Relaxed structures from a DFT study of interstitial Cu at the prismatic stacking fault on (11-20) in GaN (P63mc)

They can include metastable forms and reference structures, such as a clean host or a free molecule. Learned potentials proposed many of the starting structures, and made any amorphous part.

A guest at one site (CuGa120N120, charge +1), relaxed in r2SCAN:
241
Lattice="10.3685 0 0 0 11.0286 0 -2.5921 0 24.0629" pbc="T T T"
Ga -0.017 0.927 0.749
N 8.401 0.923 0.74
N 0.631 4.594 0.736
N 5.813 4.587 0.74
Ga 7.766 4.595 0.743
Ga -0.009 6.432 0.744
N 3.224 6.435 0.744
Ga 5.177 6.421 0.749
N 8.409 6.431 0.74
N 0.591 10.103 0.744
N 5.828 10.102 0.744
Ga 7.787 10.105 0.743
N 3.207 0.95 0.785
Ga 5.257 0.957 0.805
Ga 2.582 4.606 0.755
Ga 2.499 10.049 0.846
N 0.628 1.84 2.334
Ga -0.007 3.683 2.337
N 3.225 3.685 2.338
Ga 5.178 3.69 2.347
N 8.412 3.684 2.331
Ga 2.583 7.335 2.35
N 5.813 7.348 2.33
Ga 7.766 7.347 2.336
N 0.632 7.35 2.331
Ga 5.183 9.185 2.344
N 8.399 9.187 2.337
Ga 7.792 1.847 2.35
Ga 2.574 1.861 2.378
N 5.838 1.857 2.37
Ga -0.028 9.178 2.356
N 3.227 9.174 2.367
Ga -0.006 0.917 3.936
N 3.227 0.921 3.936
Ga 5.179 0.917 3.95
N 8.413 0.918 3.928
N 0.635 4.595 3.923
Ga 2.586 4.6 3.94
N 5.82 4.599 3.928
Ga 7.773 4.6 3.931
Ga -0.007 6.431 3.931
N 3.228 6.433 3.932
Ga 5.18 6.434 3.934
N 8.41 6.436 3.922
N 0.633 10.108 3.924
N 5.815 10.11 3.925
Ga 7.767 10.112 3.934
Ga 2.584 10.113 3.956
N 0.637 1.837 5.517
Ga 2.588 1.845 5.534
N 5.822 1.838 5.524
Ga 7.774 1.843 5.525
Ga -0.004 3.674 5.521
N 3.229 3.679 5.519
Ga 5.182 3.675 5.524
N 8.413 3.68 5.514
N 0.635 7.351 5.514
Ga 2.587 7.356 5.526
N 5.821 7.352 5.516
Ga 7.773 7.357 5.52
Ga -0.005 9.187 5.525
N 3.229 9.192 5.527
Ga 5.182 9.187 5.526
N 8.411 9.194 5.516
Ga -0.005 0.908 7.106
N 3.23 0.926 7.111
Ga 5.18 0.908 7.112
N 8.414 0.927 7.106
N 0.638 4.589 7.103
Ga 2.587 4.609 7.108
N 5.823 4.59 7.106
Ga 7.772 4.609 7.104
Ga -0.005 6.422 7.104
N 3.23 6.441 7.107
Ga 5.18 6.422 7.106
N 8.414 6.442 7.103
N 0.637 10.103 7.105
Ga 2.587 10.123 7.113
N 5.822 10.104 7.107
Ga 7.772 10.123 7.106
N 0.65 1.836 8.684
N 5.835 1.836 8.688
Ga 2.592 1.86 8.706
Ga 7.777 1.859 8.704
Ga 0 3.658 8.702
N 3.242 3.682 8.686
Ga 5.185 3.659 8.704
N 8.426 3.682 8.684
N 0.65 7.349 8.683
N 5.834 7.35 8.685
Ga 2.593 7.372 8.704
Ga 7.777 7.373 8.702
Ga 0 9.171 8.703
N 3.242 9.195 8.688
Ga 5.185 9.172 8.704
N 8.426 9.195 8.684
Ga 0.008 0.935 10.246
Ga 5.193 0.935 10.249
N 8.436 0.976 10.25
N 0.66 4.541 10.249
Ga 2.601 4.582 10.248
Ga 7.785 4.582 10.247
Ga 0.008 6.449 10.246
Ga 5.193 6.45 10.247
N 8.436 6.49 10.249
N 0.66 10.055 10.248
Ga 2.601 10.095 10.249
Ga 7.785 10.096 10.247
N 3.252 0.976 10.251
N 5.844 4.542 10.25
N 3.252 6.49 10.25
N 5.844 10.055 10.25
Ga 2.601 0.936 12.095
Ga 7.785 0.935 12.095
N 0.66 0.976 12.091
N 5.844 0.976 12.094
N 3.252 4.542 12.093
N 8.436 4.541 12.093
Ga 0.008 4.582 12.094
Ga 5.193 4.582 12.096
Ga 2.601 6.449 12.096
Ga 7.785 6.449 12.096
N 0.66 6.49 12.092
N 5.844 6.491 12.094
Ga 0.008 10.096 12.093
N 3.252 10.056 12.094
Ga 5.193 10.096 12.096
N 8.436 10.055 12.093
Ga 0 1.86 13.636
Ga 5.185 1.859 13.639
Ga 2.593 3.659 13.639
Ga 7.777 3.659 13.64
Ga 0 7.372 13.638
Ga 5.185 7.373 13.641
Ga 2.593 9.172 13.639
Ga 7.777 9.172 13.639
N 3.243 1.837 13.656
N 8.426 1.836 13.657
N 0.65 3.682 13.656
N 5.834 3.682 13.659
N 3.242 7.35 13.658
N 8.426 7.349 13.659
N 0.65 9.195 13.654
N 5.834 9.195 13.659
N 0.638 0.926 15.231
Ga 2.588 0.908 15.232
N 5.822 0.927 15.237
Ga 7.771 0.908 15.236
Ga -0.005 4.609 15.235
N 3.23 4.59 15.237
Ga 5.18 4.609 15.238
N 8.414 4.589 15.239
N 0.638 6.441 15.236
Ga 2.588 6.422 15.237
N 5.822 6.442 15.239
Ga 7.771 6.422 15.238
Ga -0.005 10.123 15.229
N 3.23 10.104 15.237
Ga 5.18 10.123 15.237
N 8.414 10.103 15.237
Ga -0.004 1.845 16.809
N 3.23 1.838 16.819
Ga 5.182 1.843 16.818
N 8.413 1.837 16.825
N 0.637 3.679 16.823
Ga 2.59 3.675 16.819
N 5.821 3.68 16.828
Ga 7.773 3.674 16.822
Ga -0.005 7.356 16.816
N 3.229 7.352 16.827
Ga 5.181 7.357 16.823
N 8.412 7.351 16.828
N 0.637 9.192 16.815
Ga 2.589 9.187 16.817
N 5.819 9.194 16.827
Ga 7.771 9.187 16.818
N 0.634 0.921 18.407
Ga 2.587 0.917 18.393
N 5.821 0.918 18.414
Ga 7.771 0.917 18.406
N -1.957 4.595 18.419
Ga -0.006 4.6 18.402
N 3.228 4.599 18.415
Ga 5.181 4.6 18.412
N 0.636 6.433 18.411
Ga 2.588 6.434 18.409
N 5.818 6.436 18.421
Ga 7.769 6.431 18.411
N -1.959 10.108 18.418
Ga -0.008 10.113 18.387
N 3.223 10.11 18.418
Ga 5.175 10.112 18.409
N -1.965 1.84 20.008
Ga 5.2 1.847 19.992
Ga -0.018 1.861 19.965
N 3.246 1.857 19.973
N 0.633 3.685 20.004
Ga 2.586 3.69 19.996
N 5.82 3.684 20.012
Ga 7.77 3.683 20.005
Ga -0.01 7.335 19.993
N 3.221 7.348 20.013
Ga 5.174 7.347 20.007
N -1.96 7.35 20.011
N 0.634 9.174 19.976
Ga 2.591 9.185 19.999
N 5.807 9.187 20.006
Ga 7.748 9.178 19.986
Ga 2.665 0.957 21.537
Ga -0.093 10.049 21.497
N 5.809 0.923 21.603
Ga 7.759 0.927 21.593
N 0.615 0.95 21.557
N -1.961 4.594 21.607
Ga -0.01 4.606 21.587
N 3.221 4.587 21.603
Ga 5.174 4.595 21.6
N 0.632 6.435 21.599
Ga 2.585 6.421 21.594
N 5.817 6.431 21.602
Ga 7.767 6.432 21.598
N -2.001 10.103 21.598
N 3.235 10.102 21.599
Ga 5.195 10.105 21.599
Cu 1.217 0.002 23.203
N -2.002 1.849 23.203
N 3.235 1.845 23.203
Ga 5.195 1.844 23.203
Ga -0.095 1.962 23.203
N 0.633 3.719 23.203
Ga 2.59 3.684 23.203
N 5.805 3.687 23.203
Ga 7.747 3.704 23.203
N -1.967 7.344 23.203
Ga -0.02 7.306 23.203
N 3.243 7.304 23.203
Ga 5.199 7.332 23.203
N 0.615 9.134 23.203
Ga 2.665 9.112 23.203
N 5.809 9.185 23.203
Ga 7.759 9.177 23.203

A guest at one site (CuGa120N120, charge +1), relaxed in r2SCAN:
241
Lattice="10.3685 0 0 0 11.0286 0 -2.5921 0 24.0629" pbc="T T T"
Cu 4.347 -0.001 0.733
Ga -0.001 0.944 0.734
N 2.783 0.883 0.734
N 8.269 0.963 0.734
Ga 6.152 1.164 0.734
N 0.646 4.603 0.734
Ga 2.596 4.579 0.734
N 5.812 4.59 0.734
Ga 7.766 4.614 0.734
Ga -0.016 6.435 0.734
N 3.216 6.419 0.734
Ga 5.164 6.428 0.734
N 8.396 6.45 0.734
Ga 2.312 9.973 0.735
N 5.911 10.024 0.734
Ga 7.874 10.028 0.734
N 0.42 10.065 0.734
Ga 0.013 3.722 2.342
N 3.222 3.66 2.334
Ga 5.175 3.706 2.348
N 8.441 3.755 2.343
N 0.619 7.336 2.335
Ga 2.572 7.314 2.34
N 5.8 7.33 2.336
Ga 7.751 7.332 2.345
N 3.179 9.165 2.317
Ga 2.52 1.843 2.352
N 0.542 1.854 2.358
N 5.957 1.934 2.44
Ga -0.054 9.151 2.387
Ga 5.17 9.151 2.367
N 8.381 9.172 2.368
Ga 7.925 1.935 2.493
N 3.221 0.921 3.912
Ga 5.177 0.924 3.922
N 0.645 4.6 3.94
Ga 2.593 4.589 3.94
N 5.814 4.608 3.939
Ga -0.008 6.429 3.944
N 3.22 6.427 3.932
Ga 5.168 6.433 3.948
N 8.407 6.449 3.938
N 0.632 10.098 3.928
Ga 2.584 10.103 3.926
N 5.799 10.11 3.923
Ga 0.009 0.904 3.97
N 8.435 0.897 3.99
Ga 7.764 4.625 3.955
Ga 7.75 10.107 3.952
N 0.647 1.836 5.534
Ga 2.599 1.839 5.529
N 5.814 1.83 5.522
Ga -0.001 3.671 5.529
N 3.232 3.675 5.523
Ga 5.182 3.672 5.53
N 8.411 3.678 5.521
N 0.631 7.352 5.523
Ga 2.583 7.355 5.526
N 5.815 7.358 5.523
Ga 7.768 7.363 5.536
Ga -0.007 9.186 5.536
N 3.222 9.193 5.516
Ga 5.172 9.191 5.536
N 8.407 9.198 5.528
Ga 7.764 1.844 5.563
Ga -0.003 0.908 7.122
N 3.229 0.923 7.111
Ga 5.176 0.907 7.116
N 8.415 0.927 7.128
N 0.636 4.588 7.111
Ga 2.586 4.607 7.111
N 5.822 4.589 7.11
Ga 7.772 4.61 7.116
Ga -0.007 6.42 7.114
N 3.227 6.441 7.108
Ga 5.177 6.422 7.112
N 8.412 6.442 7.112
N 0.635 10.103 7.113
Ga 2.584 10.121 7.111
N 5.82 10.104 7.112
Ga 7.77 10.124 7.121
N 0.65 1.836 8.696
N 5.833 1.836 8.691
Ga 2.593 1.858 8.711
Ga 7.775 1.861 8.722
Ga 0.001 3.658 8.711
N 3.241 3.681 8.689
Ga 5.184 3.658 8.71
N 8.426 3.682 8.692
N 0.648 7.348 8.69
N 5.832 7.349 8.69
Ga 2.591 7.371 8.709
Ga 7.775 7.372 8.712
Ga -0.001 9.17 8.713
N 3.24 9.194 8.688
Ga 5.183 9.171 8.711
N 8.425 9.194 8.694
Ga 0.009 0.934 10.258
Ga 5.192 0.934 10.254
N 3.251 0.974 10.255
N 8.437 0.975 10.261
N 0.66 4.541 10.256
N 5.844 4.541 10.255
Ga 2.6 4.581 10.254
Ga 7.784 4.583 10.255
Ga 0.008 6.449 10.255
Ga 5.192 6.449 10.254
N 3.251 6.489 10.254
N 8.436 6.49 10.256
N 0.659 10.054 10.256
Ga 2.6 10.094 10.253
N 5.843 10.054 10.254
Ga 7.784 10.095 10.257
Ga 2.601 0.933 12.103
Ga 7.785 0.933 12.105
N 0.66 0.974 12.1
N 5.844 0.974 12.097
N 3.252 4.54 12.098
N 8.436 4.54 12.099
Ga 0.009 4.581 12.104
Ga 5.193 4.581 12.102
Ga 2.6 6.448 12.102
Ga 7.785 6.449 12.104
N 0.66 6.49 12.099
N 5.844 6.49 12.098
Ga 0.009 10.094 12.105
N 3.252 10.053 12.097
Ga 5.192 10.095 12.102
N 8.436 10.053 12.1
Ga 0.002 1.858 13.648
Ga 5.185 1.858 13.643
Ga 2.593 3.657 13.646
Ga 7.778 3.657 13.647
Ga 0.001 7.372 13.648
Ga 5.185 7.372 13.646
Ga 2.593 9.171 13.646
Ga 7.777 9.17 13.647
N 3.242 1.835 13.662
N 8.428 1.835 13.663
N 0.651 3.68 13.663
N 5.835 3.68 13.662
N 3.242 7.349 13.663
N 8.427 7.349 13.664
N 0.65 9.194 13.665
N 5.835 9.194 13.661
N 0.639 0.926 15.243
Ga 2.588 0.907 15.242
N 5.824 0.926 15.236
Ga 7.773 0.907 15.241
Ga -0.003 4.608 15.244
N 3.231 4.589 15.241
Ga 5.181 4.609 15.242
N 8.416 4.589 15.242
N 0.639 6.44 15.243
Ga 2.588 6.421 15.243
N 5.823 6.441 15.241
Ga 7.773 6.421 15.244
Ga -0.003 10.121 15.245
N 3.231 10.103 15.241
Ga 5.18 10.122 15.241
N 8.415 10.102 15.242
Ga -0.001 1.842 16.826
N 3.23 1.837 16.828
Ga 5.182 1.844 16.814
N 8.416 1.837 16.826
N 0.638 3.679 16.832
Ga 2.591 3.674 16.825
N 5.823 3.68 16.828
Ga 7.776 3.673 16.825
N 8.414 7.35 16.831
Ga -0.002 7.355 16.828
N 3.229 7.35 16.83
Ga 5.182 7.356 16.824
N 0.637 9.192 16.833
Ga 2.589 9.187 16.824
N 5.822 9.192 16.827
Ga 7.774 9.186 16.824
N 0.637 0.916 18.42
Ga 2.587 0.917 18.411
N 5.823 0.92 18.404
Ga 7.776 0.918 18.406
N -1.956 4.594 18.421
Ga -0.003 4.596 18.416
N 3.23 4.596 18.421
Ga 5.182 4.599 18.411
N 0.635 6.434 18.424
Ga 2.587 6.432 18.414
N 5.82 6.435 18.42
Ga 7.772 6.431 18.414
N -1.957 10.109 18.42
Ga -0.005 10.11 18.417
N 3.228 10.111 18.419
Ga 5.18 10.113 18.406
N -1.945 1.838 19.999
Ga 0.006 1.836 20.003
N 3.222 1.833 20.011
Ga 5.172 1.841 19.969
N 0.64 3.672 20.01
Ga 2.59 3.674 20.001
N 5.819 3.675 20.012
Ga 7.775 3.673 20.003
N -1.961 7.354 20.01
Ga -0.009 7.352 20.005
N 3.223 7.361 20.009
Ga 5.175 7.36 19.996
N 0.63 9.191 20.017
Ga 2.579 9.194 19.995
N 5.815 9.195 20.005
Ga 7.769 9.188 19.996
N 5.843 0.896 21.541
N 0.629 0.92 21.62
Ga 2.585 0.925 21.609
Ga 7.785 0.905 21.561
N -1.948 4.601 21.592
Ga 0.001 4.588 21.591
N 3.222 4.609 21.592
Ga 5.172 4.623 21.576
N 0.628 6.426 21.6
Ga 2.576 6.433 21.583
N 5.815 6.447 21.593
Ga 7.768 6.43 21.588
N -1.96 10.1 21.604
Ga -0.008 10.102 21.605
N 3.207 10.111 21.608
Ga 5.158 10.106 21.58
Ga 5.332 1.934 23.038
N 3.365 1.934 23.092
Ga 7.723 9.151 23.145
Ga -0.072 1.843 23.18
N -2.05 1.854 23.174
N 0.63 3.66 23.197
Ga 2.583 3.706 23.183
Ga 7.789 3.722 23.19
N 5.849 3.755 23.189
N -1.973 7.336 23.197
Ga -0.02 7.314 23.191
N 3.208 7.33 23.195
Ga 5.159 7.331 23.186
N 0.587 9.164 23.215
Ga 2.578 9.151 23.164
N 5.789 9.172 23.164

A guest at one site (CuGa120N120, charge +1), relaxed in r2SCAN:
241
Lattice="10.3685 0 0 0 11.0286 0 -2.5921 0 24.0629" pbc="T T T"
Ga 5.252 0.846 0.731
Ga -0.021 0.911 0.731
N 3.203 0.869 0.731
N 8.397 0.918 0.731
Cu 3.805 2.765 0.731
N 0.586 4.611 0.731
N 5.823 4.607 0.731
Ga 7.783 4.606 0.731
Ga 2.493 4.724 0.731
Ga 5.178 6.446 0.731
N 8.393 6.449 0.731
Ga -0.034 6.466 0.731
N 3.221 6.481 0.731
N 0.621 10.106 0.731
Ga 2.568 10.069 0.731
N 5.831 10.066 0.731
Ga 7.786 10.094 0.731
N 0.587 1.836 2.336
N 5.823 1.835 2.336
Ga 7.783 1.838 2.335
Ga -0.021 3.689 2.341
N 8.397 3.686 2.331
N 5.809 7.348 2.332
N 0.627 7.356 2.327
Ga 2.578 7.368 2.346
Ga 7.762 7.357 2.334
Ga -0.014 9.194 2.336
N 3.22 9.197 2.336
Ga 5.173 9.182 2.34
N 8.405 9.193 2.332
Ga 2.495 1.783 2.437
N 3.203 3.713 2.377
Ga 5.253 3.719 2.397
Ga -0.033 0.91 3.948
Ga 5.179 0.918 3.935
N 8.395 0.921 3.928
N 0.623 4.601 3.926
Ga 7.788 4.61 3.942
Ga -0.011 6.445 3.928
N 3.221 6.448 3.93
N 8.408 6.446 3.922
Ga 5.174 6.451 3.938
N 0.627 10.111 3.922
Ga 2.578 10.098 3.941
N 5.809 10.109 3.921
Ga 7.762 10.11 3.927
N 3.222 0.908 3.958
Ga 2.57 4.624 3.969
N 5.833 4.618 3.961
N 0.629 1.839 5.517
Ga 2.58 1.848 5.548
N 5.81 1.841 5.518
Ga 7.763 1.847 5.526
Ga -0.01 3.677 5.528
N 3.222 3.684 5.529
Ga 5.175 3.677 5.541
N 8.409 3.682 5.521
N 0.631 7.355 5.516
Ga 2.582 7.364 5.532
N 5.816 7.359 5.521
Ga 7.769 7.363 5.523
Ga -0.011 9.191 5.523
N 3.223 9.196 5.524
Ga 5.176 9.194 5.526
N 8.405 9.2 5.515
Ga -0.013 0.911 7.111
N 3.224 0.931 7.117
Ga 5.174 0.912 7.113
N 8.407 0.933 7.106
N 0.632 4.593 7.107
Ga 2.581 4.615 7.121
N 5.817 4.595 7.115
Ga 7.767 4.614 7.111
Ga -0.011 6.427 7.107
N 3.225 6.446 7.11
Ga 5.175 6.428 7.111
N 8.408 6.447 7.105
N 0.631 10.108 7.105
Ga 2.58 10.127 7.113
N 5.816 10.109 7.107
Ga 7.766 10.127 7.107
N 0.644 1.84 8.687
N 5.829 1.84 8.688
Ga 2.586 1.863 8.714
Ga 7.772 1.863 8.707
Ga -0.005 3.663 8.708
N 3.237 3.685 8.693
Ga 5.18 3.663 8.713
N 8.421 3.686 8.688
N 0.644 7.354 8.685
Ga 2.587 7.378 8.709
N 5.829 7.355 8.688
Ga 7.772 7.378 8.706
Ga -0.005 9.176 8.705
N 3.237 9.2 8.689
Ga 5.18 9.177 8.707
N 8.42 9.201 8.685
Ga 0.003 0.939 10.251
Ga 5.188 0.939 10.253
N 3.247 0.98 10.255
N 8.431 0.98 10.252
N 0.655 4.546 10.251
N 5.84 4.547 10.255
Ga 2.595 4.587 10.254
Ga 7.78 4.587 10.252
Ga 0.003 6.455 10.25
N 3.247 6.495 10.253
Ga 5.188 6.455 10.252
N 8.431 6.495 10.251
N 0.654 10.059 10.251
Ga 2.595 10.1 10.253
N 5.839 10.06 10.252
Ga 7.78 10.1 10.25
Ga 2.596 0.938 12.102
Ga 7.78 0.939 12.1
N 0.655 0.98 12.094
N 5.84 0.98 12.096
N 3.248 4.547 12.096
N 8.432 4.546 12.095
Ga 0.004 4.587 12.099
Ga 5.189 4.588 12.102
N 0.655 6.496 12.094
Ga 2.596 6.455 12.101
N 5.84 6.496 12.096
Ga 7.78 6.455 12.1
Ga 0.004 10.1 12.099
N 3.247 10.059 12.096
Ga 5.188 10.1 12.101
N 8.431 10.059 12.095
Ga -0.004 1.863 13.641
Ga 5.181 1.863 13.644
Ga 2.589 3.663 13.643
Ga 7.773 3.663 13.643
Ga -0.003 7.378 13.643
Ga 5.181 7.378 13.645
Ga 2.589 9.177 13.645
Ga 7.773 9.177 13.644
N 3.238 1.84 13.66
N 8.422 1.84 13.66
N 0.646 3.686 13.658
N 5.83 3.686 13.661
N 3.238 7.355 13.661
N 8.422 7.355 13.661
N 0.646 9.2 13.659
N 5.83 9.201 13.661
N 0.635 0.931 15.235
Ga 2.584 0.912 15.24
N 5.818 0.932 15.24
Ga 7.768 0.912 15.24
Ga -0.008 4.614 15.237
N 3.227 4.595 15.237
Ga 5.177 4.614 15.241
N 8.411 4.594 15.239
N 0.635 6.446 15.238
Ga 2.584 6.427 15.241
N 5.819 6.447 15.241
Ga 7.768 6.427 15.242
Ga -0.008 10.127 15.24
N 3.227 10.108 15.24
Ga 5.176 10.128 15.243
N 8.41 10.108 15.24
Ga -0.007 1.847 16.816
N 3.226 1.842 16.827
Ga 5.178 1.848 16.824
N 8.409 1.842 16.827
N 0.634 3.683 16.822
Ga 2.587 3.679 16.818
N 5.818 3.684 16.827
Ga 7.77 3.678 16.822
Ga -0.006 7.362 16.821
N 3.226 7.357 16.828
Ga 5.179 7.362 16.825
N 8.41 7.356 16.829
N 0.633 9.198 16.826
Ga 2.586 9.193 16.824
N 5.817 9.199 16.83
Ga 7.77 9.192 16.825
N 0.632 0.924 18.408
Ga 2.585 0.922 18.409
N 5.815 0.926 18.42
Ga 7.766 0.922 18.41
N -1.96 4.6 18.418
Ga -0.008 4.605 18.401
N 3.225 4.602 18.412
Ga 5.178 4.604 18.41
N 0.633 6.439 18.416
Ga 2.586 6.439 18.411
N 5.816 6.44 18.421
Ga 7.768 6.437 18.414
N -1.961 10.114 18.421
Ga -0.009 10.116 18.408
N 3.224 10.116 18.42
Ga 5.177 10.117 18.415
N -1.963 1.842 20.01
Ga -0.012 1.845 19.978
N 3.218 1.844 20.009
Ga 5.171 1.844 20.001
N 0.63 3.682 19.998
Ga 2.583 3.68 19.985
N 5.817 3.679 20.006
Ga 7.767 3.679 19.998
N -1.961 7.358 20.011
Ga -0.01 7.361 19.994
N 3.224 7.362 20.006
Ga 5.176 7.361 20.003
N 0.631 9.194 20.002
Ga 2.584 9.197 20
N 5.813 9.197 20.012
Ga 7.765 9.193 20.003
N 0.63 0.907 21.568
Ga 2.587 0.919 21.59
N 5.803 0.92 21.598
Ga 7.744 0.912 21.577
N -1.969 4.602 21.6
Ga -0.022 4.623 21.556
N 3.241 4.62 21.565
Ga 5.196 4.609 21.584
N 0.629 6.447 21.596
N 5.816 6.445 21.604
Ga 7.765 6.446 21.597
Ga 2.582 6.452 21.587
N -1.965 10.112 21.603
Ga -0.014 10.097 21.584
N 3.217 10.111 21.605
Ga 5.17 10.109 21.598
Ga -0.097 1.782 23.089
N 0.611 3.712 23.148
Ga 2.66 3.719 23.129
N -2.005 1.836 23.19
N 3.231 1.835 23.19
Ga 5.191 1.838 23.191
N 5.805 3.685 23.194
Ga 7.755 3.689 23.185
N 3.216 7.349 23.194
N -1.965 7.356 23.198
Ga -0.015 7.368 23.179
Ga 5.17 7.357 23.192
N 0.628 9.197 23.19
Ga 2.581 9.183 23.185
N 5.813 9.193 23.194
Ga 7.763 9.194 23.19

A guest at one site (CuGa120N120, charge +1), relaxed in r2SCAN:
241
Lattice="10.3685 0 0 0 11.0286 0 -2.5921 0 24.0629" pbc="T T T"
Ga 2.503 10.048 0.617
Ga -0.013 0.926 0.713
N 3.211 0.95 0.677
N 8.406 0.923 0.723
Ga 5.261 0.956 0.658
N 0.636 4.594 0.727
Ga 2.586 4.605 0.708
N 5.817 4.586 0.723
Ga 7.77 4.594 0.72
Ga -0.005 6.431 0.718
N 3.228 6.434 0.719
Ga 5.181 6.42 0.714
N 8.413 6.43 0.723
N 0.595 10.102 0.718
N 5.832 10.101 0.719
Ga 7.791 10.104 0.72
Cu 3.812 0.002 2.323
N 0.594 1.848 2.323
N 5.831 1.844 2.323
Ga 7.791 1.844 2.323
Ga 2.501 1.962 2.323
Ga -0.025 3.703 2.323
N 3.229 3.719 2.323
Ga 5.186 3.683 2.323
N 8.402 3.687 2.323
N 0.629 7.343 2.323
Ga 2.576 7.306 2.323
N 5.839 7.303 2.323
Ga 7.795 7.332 2.323
N 3.212 9.134 2.323
Ga 5.261 9.112 2.323
Ga -0.013 9.176 2.323
N 8.405 9.184 2.323
Ga -0.013 0.925 3.933
N 8.405 0.924 3.923
N 0.636 4.592 3.919
Ga 2.586 4.606 3.938
N 5.817 4.585 3.923
Ga 7.77 4.595 3.926
Ga -0.005 6.43 3.927
N 3.228 6.436 3.927
Ga 5.181 6.419 3.932
N 8.413 6.432 3.924
N 0.595 10.101 3.928
N 5.832 10.1 3.927
Ga 7.791 10.105 3.926
N 3.211 0.951 3.969
Ga 5.261 0.955 3.988
Ga 2.503 10.049 4.029
N 0.632 1.837 5.519
Ga 7.796 1.849 5.534
Ga -0.003 3.68 5.521
N 3.229 3.687 5.523
Ga 5.182 3.687 5.53
N 8.416 3.686 5.515
N 0.636 7.347 5.516
Ga 2.587 7.337 5.533
N 5.817 7.345 5.514
Ga 7.77 7.349 5.52
Ga -0.024 9.175 5.54
Ga 5.187 9.182 5.528
N 8.403 9.189 5.522
Ga 2.579 1.863 5.562
N 5.842 1.854 5.554
N 3.231 9.176 5.552
Ga -0.004 0.906 7.115
N 3.231 0.927 7.12
Ga 5.181 0.906 7.129
N 8.417 0.924 7.112
N 0.639 4.587 7.106
Ga 2.588 4.61 7.119
N 5.824 4.592 7.111
Ga 7.774 4.609 7.11
Ga -0.006 6.42 7.11
N 3.232 6.439 7.115
Ga 5.182 6.423 7.113
N 8.414 6.442 7.106
N 0.637 10.1 7.108
Ga 2.586 10.123 7.135
N 5.819 10.102 7.109
Ga 7.769 10.122 7.113
N 0.652 1.834 8.69
N 5.837 1.836 8.697
Ga 2.593 1.86 8.722
Ga 7.78 1.859 8.713
Ga 0.002 3.657 8.709
N 3.244 3.68 8.692
Ga 5.188 3.659 8.712
N 8.428 3.681 8.687
N 0.65 7.348 8.687
N 5.836 7.35 8.689
Ga 2.593 7.371 8.714
Ga 7.779 7.372 8.708
Ga 0 9.17 8.713
N 3.244 9.193 8.7
Ga 5.187 9.171 8.715
N 8.426 9.196 8.688
Ga 0.011 0.934 10.256
Ga 5.196 0.936 10.261
N 3.255 0.974 10.26
N 8.439 0.975 10.255
N 0.662 4.54 10.253
N 5.847 4.542 10.255
Ga 2.603 4.582 10.257
Ga 7.788 4.582 10.254
Ga 0.01 6.448 10.254
Ga 5.196 6.449 10.256
N 3.255 6.489 10.256
N 8.438 6.489 10.253
N 0.662 10.054 10.254
Ga 2.602 10.094 10.263
N 5.847 10.056 10.256
Ga 7.787 10.095 10.256
Ga 2.604 0.935 12.108
Ga 7.789 0.934 12.106
N 0.663 0.975 12.098
N 5.848 0.975 12.101
N 3.255 4.54 12.099
N 8.439 4.54 12.097
Ga 0.012 4.581 12.103
Ga 5.197 4.582 12.105
Ga 2.604 6.449 12.105
Ga 7.788 6.449 12.104
N 0.663 6.49 12.096
N 5.847 6.49 12.098
Ga 0.011 10.095 12.105
N 3.256 10.055 12.102
Ga 5.197 10.095 12.107
N 8.439 10.054 12.098
Ga 0.005 1.859 13.647
Ga 5.19 1.859 13.65
Ga 2.597 3.658 13.649
Ga 7.782 3.658 13.648
Ga 0.005 7.372 13.647
Ga 5.19 7.372 13.649
Ga 7.782 9.171 13.649
N 3.247 1.836 13.664
N 8.431 1.835 13.663
N 0.654 3.681 13.662
N 5.839 3.681 13.663
N 3.247 7.349 13.664
N 8.431 7.349 13.662
N 0.654 9.194 13.662
Ga 2.597 9.171 13.651
N 5.839 9.194 13.664
N 0.644 0.926 15.24
Ga 2.593 0.907 15.245
N 5.828 0.927 15.242
Ga 7.777 0.907 15.245
Ga 0.001 4.608 15.244
N 3.236 4.589 15.242
Ga 5.186 4.608 15.246
N 8.42 4.589 15.242
N 0.643 6.441 15.241
Ga 2.593 6.421 15.246
N 5.828 6.441 15.243
Ga 7.777 6.421 15.246
Ga 0.001 10.122 15.243
N 3.236 10.103 15.242
Ga 5.185 10.122 15.246
N 8.42 10.103 15.242
Ga 0.003 1.843 16.824
N 3.236 1.837 16.828
Ga 5.188 1.843 16.828
N 8.419 1.837 16.83
N 0.643 3.679 16.829
Ga 2.596 3.674 16.828
N 5.827 3.679 16.831
Ga 7.78 3.674 16.828
Ga 0.003 7.356 16.826
N 3.235 7.351 16.831
Ga 5.188 7.356 16.829
N 8.419 7.35 16.831
N 0.643 9.192 16.826
Ga 2.596 9.187 16.827
N 5.827 9.193 16.831
Ga 7.779 9.187 16.827
N 0.642 0.919 18.415
Ga 2.595 0.918 18.411
N 5.826 0.92 18.421
Ga 7.778 0.918 18.415
N -1.95 4.595 18.422
Ga 0.002 4.598 18.413
N 3.235 4.596 18.421
Ga 5.187 4.598 18.417
N 0.642 6.434 18.419
Ga 2.594 6.432 18.416
N 5.826 6.435 18.423
Ga 7.778 6.432 18.417
N -1.951 10.11 18.421
Ga 0.001 10.112 18.408
N 3.234 10.11 18.42
Ga 5.186 10.112 18.416
N -1.951 1.839 20.01
Ga 0 1.841 19.992
N 3.234 1.84 20.003
Ga 5.186 1.84 20.002
N 0.641 3.676 20.007
Ga 2.594 3.677 20.002
N 5.825 3.676 20.013
Ga 7.777 3.676 20.005
N -1.953 7.353 20.012
Ga -0.001 7.353 20
N 3.233 7.354 20.011
Ga 5.185 7.354 20.006
N 0.641 9.189 20
Ga 2.593 9.189 20.001
N 5.823 9.191 20.012
Ga 7.775 9.189 20.001
N 0.639 0.919 21.59
Ga 2.591 0.917 21.576
N 5.825 0.916 21.598
Ga 7.775 0.917 21.589
N -1.953 4.595 21.603
Ga -0.002 4.598 21.585
N 3.232 4.6 21.598
Ga 5.185 4.598 21.595
N 0.64 6.431 21.594
Ga 2.592 6.434 21.592
N 5.822 6.434 21.604
Ga 7.773 6.431 21.594
N -1.955 10.108 21.602
Ga -0.004 10.111 21.57
N 3.227 10.11 21.601
Ga 5.179 10.11 21.592
Ga -0.014 1.86 23.148
N -1.96 1.84 23.191
Ga 5.204 1.846 23.175
N 3.25 1.857 23.157
N 0.637 3.684 23.188
Ga 2.59 3.69 23.179
N 5.824 3.683 23.195
Ga 7.774 3.683 23.189
N -1.956 7.35 23.195
Ga -0.005 7.334 23.176
N 3.225 7.348 23.197
Ga 5.178 7.346 23.19
N 0.639 9.173 23.159
Ga 2.595 9.185 23.182
N 5.811 9.186 23.189
Ga 7.752 9.178 23.169
